Relaxed structures from a DFT study of atomic Br adsorbed on bare anatase TiO2(101)

They can include metastable forms and reference structures, such as a clean host or a free molecule. Learned potentials proposed many of the starting structures, and made any amorphous part.

A slab (BrO96Ti48, net moment 1 μB), relaxed in r2SCAN+rVV10 with the first 36 atoms held:
145
Lattice="11.3252 0 0 0 10.2475 0 0 0 30" pbc="T T F"
O 3.773 1.525 5
O 7.548 1.525 5
O 11.323 1.525 5
O 1.885 6.649 5
O 5.661 6.649 5
O 9.436 6.649 5
O 1.886 3.627 5.66
O 5.661 3.627 5.66
O 9.436 3.627 5.66
O 3.773 8.751 5.66
O 7.548 8.751 5.66
O 11.323 8.751 5.66
Ti 3.774 3.12 5.878
Ti 7.549 3.12 5.878
Ti 11.324 3.12 5.878
Ti 1.886 8.243 5.878
Ti 5.661 8.243 5.878
Ti 9.436 8.243 5.878
Ti 3.773 0.345 6.408
Ti 7.548 0.345 6.408
Ti 11.323 0.345 6.408
O 3.773 5.083 6.402
O 7.548 5.083 6.402
O 11.323 5.083 6.402
Ti 1.885 5.469 6.408
Ti 5.66 5.469 6.408
Ti 9.435 5.469 6.408
O 1.886 10.207 6.402
O 5.661 10.207 6.402
O 9.436 10.207 6.402
O 3.773 2.171 7.378
O 7.549 2.171 7.378
O 11.324 2.171 7.378
O 1.886 7.295 7.378
O 5.661 7.295 7.378
O 9.436 7.295 7.378
O 3.773 10.166 8.45
O 11.324 10.165 8.449
O 1.887 5.039 8.452
O 5.661 5.037 8.457
O 9.435 5.039 8.451
O 7.549 10.166 8.451
Ti 3.774 1.67 9.32
Ti 7.548 1.672 9.318
Ti 11.324 1.671 9.32
Ti 1.886 6.791 9.322
Ti 5.66 6.785 9.322
Ti 9.437 6.792 9.321
O 1.886 2.071 9.371
O 5.661 2.07 9.372
O 9.435 2.071 9.371
O 3.774 7.19 9.371
O 7.548 7.191 9.371
O 11.324 7.192 9.369
O 3.774 3.564 9.95
O 7.548 3.564 9.948
O 11.323 3.565 9.947
O 1.886 8.688 9.939
O 5.661 8.688 9.936
O 9.436 8.688 9.939
Ti 5.66 3.949 10.006
Ti 1.886 3.951 9.995
Ti 9.436 3.952 9.993
Ti -0.001 9.074 9.987
Ti 3.775 9.072 9.988
Ti 7.546 9.069 9.986
O 3.777 0.609 10.843
O 7.545 0.61 10.845
O 11.323 0.609 10.841
O 1.885 5.733 10.845
O 5.66 5.729 10.849
O 9.437 5.732 10.843
O 1.89 3.529 11.964
O 5.663 3.519 11.981
O 9.432 3.529 11.963
O -0.001 8.653 11.956
O 3.778 8.651 11.952
O 7.544 8.651 11.952
Ti -0.001 0.191 12.808
Ti 3.774 0.19 12.807
Ti 7.547 0.198 12.796
Ti 1.885 5.309 12.817
Ti 5.658 5.297 12.823
Ti 9.438 5.311 12.816
O 1.885 0.578 12.856
O 5.663 0.573 12.875
O 9.434 0.582 12.855
O 3.774 5.693 12.861
O 7.547 5.694 12.858
O 11.324 5.695 12.862
O 0 2.072 13.428
O 3.773 2.065 13.447
O 1.885 7.192 13.43
O 5.662 7.19 13.436
O 9.437 7.192 13.426
O 7.547 2.062 13.465
Ti 1.886 2.469 13.491
Ti 5.658 2.465 13.53
Ti 9.438 2.471 13.489
Ti 3.774 7.59 13.476
Ti 7.546 7.581 13.467
Ti 11.324 7.595 13.481
O 3.759 9.344 14.337
O 7.564 9.34 14.336
O 11.319 9.349 14.344
O 1.885 4.226 14.357
O 5.661 4.226 14.369
O 9.428 4.232 14.355
O 1.879 1.978 15.435
O 9.479 1.994 15.429
O 3.775 7.095 15.419
O 7.561 7.098 15.429
O 11.319 7.099 15.43
O 5.632 1.98 15.481
Ti 7.542 8.973 16.322
O 5.656 9.34 16.319
Ti 1.883 3.808 16.402
Ti 5.654 3.792 16.422
Ti 9.429 3.818 16.402
O 3.772 4.191 16.409
O 7.541 4.219 16.404
O 11.315 4.204 16.402
Ti 0 8.928 16.391
Ti 3.769 8.936 16.372
O 1.884 9.324 16.364
O 9.442 9.316 16.384
Ti 1.885 1.028 16.936
Ti 9.454 1.036 16.921
Ti 3.773 6.159 16.926
Ti 7.534 6.171 16.939
Ti 11.32 6.157 16.934
O 7.569 0.556 17.044
Ti 5.655 1.015 17.008
O 0.005 0.519 17.165
O 3.763 0.519 17.162
O 1.883 5.652 17.15
O 5.655 5.659 17.164
O 9.424 5.668 17.166
O 1.88 2.632 17.808
O 5.672 2.637 17.845
O 9.421 2.633 17.802
O 0.007 7.759 17.804
O 3.765 7.764 17.785
O 7.481 7.809 17.798
Br 6.135 9.476 19.512

A slab (BrO96Ti48, net moment 1 μB), relaxed in r2SCAN+rVV10 with the first 36 atoms held:
145
Lattice="11.3252 0 0 0 10.2475 0 0 0 30" pbc="T T F"
O 3.773 1.525 5
O 7.548 1.525 5
O 11.323 1.525 5
O 1.885 6.649 5
O 5.661 6.649 5
O 9.436 6.649 5
O 1.886 3.627 5.66
O 5.661 3.627 5.66
O 9.436 3.627 5.66
O 3.773 8.751 5.66
O 7.548 8.751 5.66
O 11.323 8.751 5.66
Ti 3.774 3.12 5.878
Ti 7.549 3.12 5.878
Ti 11.324 3.12 5.878
Ti 1.886 8.243 5.878
Ti 5.661 8.243 5.878
Ti 9.436 8.243 5.878
Ti 3.773 0.345 6.408
Ti 7.548 0.345 6.408
Ti 11.323 0.345 6.408
O 3.773 5.083 6.402
O 7.548 5.083 6.402
O 11.323 5.083 6.402
Ti 1.885 5.469 6.408
Ti 5.66 5.469 6.408
Ti 9.435 5.469 6.408
O 1.886 10.207 6.402
O 5.661 10.207 6.402
O 9.436 10.207 6.402
O 3.773 2.171 7.378
O 7.549 2.171 7.378
O 11.324 2.171 7.378
O 1.886 7.295 7.378
O 5.661 7.295 7.378
O 9.436 7.295 7.378
O 1.886 5.038 8.455
O 5.66 5.039 8.452
O 9.436 5.04 8.451
O 3.773 10.165 8.45
O 7.548 10.164 8.45
O 11.323 10.165 8.451
Ti -0.001 1.669 9.321
Ti 3.774 1.671 9.321
Ti 7.549 1.67 9.321
Ti 1.885 6.786 9.32
Ti 5.66 6.793 9.322
Ti 9.436 6.793 9.321
O 1.886 2.07 9.371
O 5.661 2.071 9.37
O 9.436 2.07 9.37
O 3.772 7.191 9.371
O 7.548 7.192 9.371
O 11.324 7.191 9.372
O -0.001 3.564 9.946
O 3.774 3.564 9.948
O 7.549 3.565 9.946
O 1.885 8.688 9.939
O 5.66 8.688 9.94
O 9.436 8.688 9.941
Ti 1.886 3.946 10.004
Ti 5.661 3.951 9.992
Ti 9.437 3.95 9.991
Ti 0 9.074 9.991
Ti 3.771 9.073 9.987
Ti 7.548 9.074 9.989
O 0.001 0.61 10.845
O 3.773 0.61 10.844
O 7.548 0.609 10.843
O 1.884 5.728 10.847
O 5.66 5.732 10.845
O 9.434 5.732 10.844
O 1.886 3.518 11.975
O 5.66 3.526 11.963
O 9.441 3.526 11.961
O 3.771 8.653 11.954
O 7.547 8.653 11.958
O 11.323 8.654 11.957
Ti 0.001 0.192 12.813
Ti 3.774 0.192 12.808
Ti 7.549 0.191 12.811
Ti 1.882 5.299 12.809
Ti 5.66 5.311 12.814
Ti 9.434 5.312 12.812
O 1.888 0.576 12.866
O 5.662 0.579 12.856
O 9.437 0.579 12.856
O 3.771 5.695 12.859
O 7.546 5.698 12.861
O 11.322 5.695 12.863
O 7.549 2.069 13.439
O 1.883 7.192 13.429
O 5.659 7.191 13.432
O 9.434 7.192 13.432
O 0 2.064 13.459
O 3.776 2.065 13.453
Ti 1.888 2.46 13.527
Ti 5.662 2.469 13.489
Ti 9.437 2.47 13.486
Ti -0.001 7.593 13.48
Ti 3.768 7.589 13.47
Ti 7.547 7.594 13.48
O 9.428 4.226 14.349
O 3.779 9.347 14.344
O 7.546 9.35 14.348
O 11.321 9.35 14.346
O 1.884 4.226 14.355
O 5.657 4.224 14.354
O 5.672 1.972 15.441
O 9.427 1.978 15.434
O 3.766 7.103 15.42
O 7.547 7.104 15.43
O 11.32 7.109 15.428
O 1.904 1.972 15.478
Ti 1.875 3.813 16.384
Ti 5.657 3.813 16.396
Ti 9.434 3.815 16.392
O 3.772 4.193 16.398
O 7.546 4.204 16.386
O 11.312 4.217 16.368
Ti 0.009 8.937 16.386
Ti 3.766 8.918 16.366
Ti 7.55 8.928 16.389
O 1.891 9.346 16.376
O 5.655 9.336 16.388
O 9.434 9.325 16.384
Ti 5.699 1.04 16.949
Ti 9.431 1.036 16.936
Ti 3.767 6.15 16.922
Ti 7.546 6.155 16.932
Ti 11.32 6.163 16.93
Ti 1.84 1.052 17.045
O 1.882 5.665 17.139
O 5.659 5.652 17.149
O 3.788 0.548 17.18
O 7.556 0.524 17.172
O 11.309 0.532 17.168
O 9.431 5.656 17.159
O 5.675 2.642 17.812
O 9.437 2.64 17.803
O 1.817 2.701 17.82
O 0.005 7.768 17.797
O 3.783 7.753 17.781
O 7.542 7.76 17.801
Br 2.757 0.15 19.484

A slab (BrO96Ti48, net moment 1 μB), relaxed in r2SCAN+rVV10 with the first 36 atoms held:
145
Lattice="11.3252 0 0 0 10.2475 0 0 0 30" pbc="T T F"
O 3.773 1.525 5
O 7.548 1.525 5
O 11.323 1.525 5
O 1.885 6.649 5
O 5.661 6.649 5
O 9.436 6.649 5
O 1.886 3.627 5.66
O 5.661 3.627 5.66
O 9.436 3.627 5.66
O 3.773 8.751 5.66
O 7.548 8.751 5.66
O 11.323 8.751 5.66
Ti 3.774 3.12 5.878
Ti 7.549 3.12 5.878
Ti 11.324 3.12 5.878
Ti 1.886 8.243 5.878
Ti 5.661 8.243 5.878
Ti 9.436 8.243 5.878
Ti 3.773 0.345 6.408
Ti 7.548 0.345 6.408
Ti 11.323 0.345 6.408
O 3.773 5.083 6.402
O 7.548 5.083 6.402
O 11.323 5.083 6.402
Ti 1.885 5.469 6.408
Ti 5.66 5.469 6.408
Ti 9.435 5.469 6.408
O 1.886 10.207 6.402
O 5.661 10.207 6.402
O 9.436 10.207 6.402
O 3.773 2.171 7.378
O 7.549 2.171 7.378
O 11.324 2.171 7.378
O 1.886 7.295 7.378
O 5.661 7.295 7.378
O 9.436 7.295 7.378
O 5.661 5.041 8.449
O 9.435 5.042 8.45
O 1.886 5.043 8.451
O 3.773 10.162 8.451
O 7.549 10.162 8.453
O 11.323 10.16 8.457
Ti 3.774 1.669 9.321
Ti 7.548 1.668 9.322
Ti 11.322 1.661 9.322
Ti 1.885 6.796 9.319
Ti 5.661 6.795 9.321
Ti 9.436 6.794 9.321
O 1.885 2.067 9.371
O 5.661 2.069 9.369
O 9.436 2.067 9.371
O 3.772 7.195 9.37
O 7.548 7.195 9.371
O 11.324 7.194 9.371
O 3.773 3.565 9.939
O 7.548 3.565 9.939
O 11.323 3.564 9.935
O 1.885 8.688 9.949
O 5.66 8.689 9.948
Ti 1.883 3.946 9.986
Ti 9.437 3.949 9.988
Ti 5.661 3.95 9.988
O 9.436 8.688 9.95
Ti 3.773 9.076 9.993
Ti 7.549 9.075 9.995
Ti 11.323 9.073 10.006
O 3.774 0.609 10.843
O 7.546 0.61 10.845
O 11.322 0.605 10.849
O 1.882 5.734 10.845
O 5.66 5.733 10.841
O 9.439 5.733 10.843
O 1.881 3.528 11.952
O 5.661 3.53 11.956
O 9.44 3.528 11.951
O 0 8.644 11.982
O 3.768 8.652 11.964
O 7.551 8.653 11.965
Ti 3.775 0.188 12.816
Ti 7.547 0.186 12.817
Ti 11.32 0.173 12.823
Ti 1.883 5.323 12.796
Ti 5.661 5.315 12.808
Ti 9.435 5.314 12.807
O 1.883 0.571 12.858
O 5.66 0.572 12.862
O 9.436 0.57 12.861
O -0.001 5.698 12.874
O 3.771 5.707 12.855
O 7.547 5.703 12.856
O 3.773 2.069 13.426
O 7.547 2.069 13.431
O 11.323 2.067 13.436
O 5.661 7.196 13.429
O 9.435 7.189 13.447
Ti 1.883 2.459 13.468
Ti 5.66 2.472 13.481
Ti 9.436 2.467 13.476
O 1.884 7.186 13.466
Ti 3.774 7.595 13.489
Ti 7.548 7.593 13.491
Ti 11.32 7.59 13.53
O 1.901 4.216 14.336
O 5.656 4.226 14.344
O 9.42 4.221 14.336
O 3.764 9.357 14.355
O 7.546 9.351 14.357
O 11.323 9.35 14.37
O 1.898 1.974 15.429
O 5.654 1.976 15.43
O 9.437 1.972 15.419
O 3.815 7.119 15.429
O 7.542 7.103 15.435
O 11.291 7.104 15.481
Ti 1.876 3.851 16.323
O 11.317 4.217 16.318
Ti 5.661 3.805 16.391
Ti 9.43 3.813 16.373
O 3.778 4.194 16.384
O 7.545 4.202 16.363
Ti 3.765 8.943 16.402
Ti 7.544 8.933 16.402
Ti 11.315 8.917 16.423
O 1.877 9.344 16.404
O 5.651 9.328 16.402
O 9.433 9.316 16.409
Ti 1.871 1.048 16.939
Ti 5.656 1.035 16.935
Ti 9.435 1.037 16.927
Ti 3.79 6.161 16.921
Ti 7.547 6.153 16.936
O 1.904 5.681 17.044
Ti 11.317 6.14 17.007
O 7.544 0.529 17.15
O 3.76 0.545 17.167
O 11.316 0.536 17.164
O 5.666 5.644 17.165
O 9.424 5.643 17.163
O 5.669 2.637 17.804
O 9.427 2.642 17.785
O 1.817 2.686 17.797
O 0.009 7.761 17.845
O 3.757 7.757 17.802
O 7.541 7.757 17.808
Br 0.472 4.335 19.512

A slab (BrO96Ti48, net moment 1 μB), relaxed in r2SCAN+rVV10 with the first 36 atoms held:
145
Lattice="11.3252 0 0 0 10.2475 0 0 0 30" pbc="T T F"
O 3.773 1.525 5
O 7.548 1.525 5
O 11.323 1.525 5
O 1.885 6.649 5
O 5.661 6.649 5
O 9.436 6.649 5
O 1.886 3.627 5.66
O 5.661 3.627 5.66
O 9.436 3.627 5.66
O 3.773 8.751 5.66
O 7.548 8.751 5.66
O 11.323 8.751 5.66
Ti 3.774 3.12 5.878
Ti 7.549 3.12 5.878
Ti 11.324 3.12 5.878
Ti 1.886 8.243 5.878
Ti 5.661 8.243 5.878
Ti 9.436 8.243 5.878
Ti 3.773 0.345 6.408
Ti 7.548 0.345 6.408
Ti 11.323 0.345 6.408
O 3.773 5.083 6.402
O 7.548 5.083 6.402
O 11.323 5.083 6.402
Ti 1.885 5.469 6.408
Ti 5.66 5.469 6.408
Ti 9.435 5.469 6.408
O 1.886 10.207 6.402
O 5.661 10.207 6.402
O 9.436 10.207 6.402
O 3.773 2.171 7.378
O 7.549 2.171 7.378
O 11.324 2.171 7.378
O 1.886 7.295 7.378
O 5.661 7.295 7.378
O 9.436 7.295 7.378
O 9.436 5.041 8.449
O 1.886 5.041 8.451
O 5.66 5.041 8.451
O -0.001 10.163 8.451
O 3.773 10.161 8.456
O 7.547 10.163 8.451
Ti 3.773 1.664 9.32
Ti 7.548 1.669 9.321
Ti 11.324 1.669 9.321
Ti 1.886 6.793 9.322
Ti 5.661 6.793 9.322
Ti 9.436 6.794 9.321
O 1.887 2.068 9.372
O 5.66 2.068 9.372
O 9.436 2.069 9.37
O 3.773 7.193 9.372
O 7.548 7.194 9.37
O 11.324 7.194 9.37
O -0.001 3.565 9.941
O 3.773 3.564 9.941
O 7.548 3.565 9.941
O 1.887 8.688 9.948
O 5.66 8.688 9.948
O 9.436 8.688 9.946
Ti 1.887 3.95 9.99
Ti 5.66 3.95 9.99
Ti 9.436 3.95 9.988
Ti 3.773 9.071 10.002
Ti 7.548 9.074 9.991
Ti 11.324 9.074 9.991
O 3.773 0.605 10.848
O 7.549 0.609 10.843
O 11.323 0.609 10.843
O 1.889 5.733 10.845
O 5.658 5.733 10.845
O 9.436 5.731 10.842
O 1.887 3.528 11.957
O 5.66 3.528 11.957
O 9.436 3.527 11.956
O 3.773 8.644 11.98
O 0.004 8.651 11.96
O 7.543 8.652 11.96
Ti 3.773 0.18 12.81
Ti 7.549 0.187 12.812
Ti 11.323 0.187 12.812
Ti 1.886 5.312 12.811
Ti 5.661 5.312 12.811
Ti 9.436 5.31 12.809
O 1.887 0.571 12.86
O 5.66 0.571 12.86
O 9.436 0.572 12.859
O 0 5.698 12.859
O 3.773 5.701 12.87
O 7.547 5.698 12.859
O 3.773 2.066 13.433
O 7.548 2.068 13.431
O 11.324 2.068 13.431
O 9.436 7.194 13.42
Ti 1.888 2.465 13.478
Ti 5.659 2.465 13.478
Ti 9.436 2.469 13.481
O 1.886 7.187 13.456
O 5.661 7.187 13.456
Ti 3.773 7.582 13.521
Ti 7.55 7.592 13.484
Ti 11.322 7.592 13.484
O 1.889 4.219 14.346
O 5.658 4.219 14.346
O 9.436 4.222 14.346
O 7.548 9.349 14.35
O 11.324 9.349 14.35
O 3.773 9.353 14.366
O 1.883 1.972 15.425
O 5.664 1.972 15.425
O 9.436 1.969 15.43
O 7.578 7.102 15.426
O 11.293 7.102 15.426
O 3.774 7.108 15.478
Ti 1.875 3.808 16.378
Ti 5.672 3.808 16.378
Ti 9.436 3.794 16.394
O 3.773 4.208 16.398
O 7.555 4.186 16.377
O 11.317 4.186 16.377
Ti -0.001 8.928 16.393
Ti 3.773 8.941 16.375
Ti 7.548 8.928 16.393
O 1.885 9.322 16.386
O 5.662 9.322 16.387
O 9.436 9.317 16.393
Ti 1.884 1.033 16.931
Ti 5.663 1.033 16.931
Ti 9.436 1.022 16.932
Ti 7.559 6.151 16.924
Ti 11.313 6.151 16.924
Ti 3.773 6.112 16.991
O 3.773 0.531 17.145
O 1.867 5.655 17.097
O 5.68 5.655 17.098
O 7.549 0.522 17.156
O 11.323 0.522 17.156
O 9.436 5.635 17.164
O 1.882 2.637 17.795
O 5.665 2.637 17.795
O 9.436 2.624 17.804
O 0.006 7.75 17.799
O 7.541 7.75 17.799
O 3.773 7.799 17.833
Br 3.772 6.174 19.721
